Relaxed crystal structures

Cs2ZnSnTe4 (I-42m), relaxed in HSE06:
{"group": "I-42m", "cell": {"a": 9.268, "c": 7.387}, "sites": [["Cs", "4c", 0, 0.5, 0], ["Zn", "2a", 0, 0, 0], ["Sn", "2b", 0, 0, 0.5], ["Te", "8i", 0.1556, 0.1556, 0.247]]}

AgZnGaTe3 (I-42d), relaxed in HSE06:
{"group": "I-42d", "cell": {"a": 6.295, "c": 36.598}, "sites": [["Zn", "4a", 0, 0, 0], ["Zn", "4b", 0, 0, 0.5], ["Ag", "8c", 0, 0, 0.1686], ["Ga", "8c", 0, 0, 0.3338], ["Te", "8d", 0.2623, 0.25, 0.125], ["Te", "16e", 0.2606, 0.7645, 0.0405]]}

AgZnInTe3 (Cm), relaxed in HSE06:
{"group": "Cm", "cell": {"a": 14.947, "b": 4.488, "c": 6.424, "beta": 115.49}, "sites": [["Ag", "2a", 0, 0, 0], ["Zn", "2a", 0.339, 0, 0.337], ["In", "2a", 0.6688, 0, 0.6537], ["Te", "2a", 0.1748, 0, 0.9314], ["Te", "2a", 0.4957, 0, 0.251], ["Te", "2a", 0.8366, 0, 0.5649]]}

AgZnInTe3 (I-42d), relaxed in HSE06:
{"group": "I-42d", "cell": {"a": 6.387, "c": 38.098}, "sites": [["Zn", "4a", 0, 0, 0], ["Zn", "4b", 0, 0, 0.5], ["Ag", "8c", 0, 0, 0.1693], ["In", "8c", 0, 0, 0.3325], ["Te", "8d", 0.243, 0.25, 0.125], ["Te", "16e", 0.2503, 0.7521, 0.0383]]}
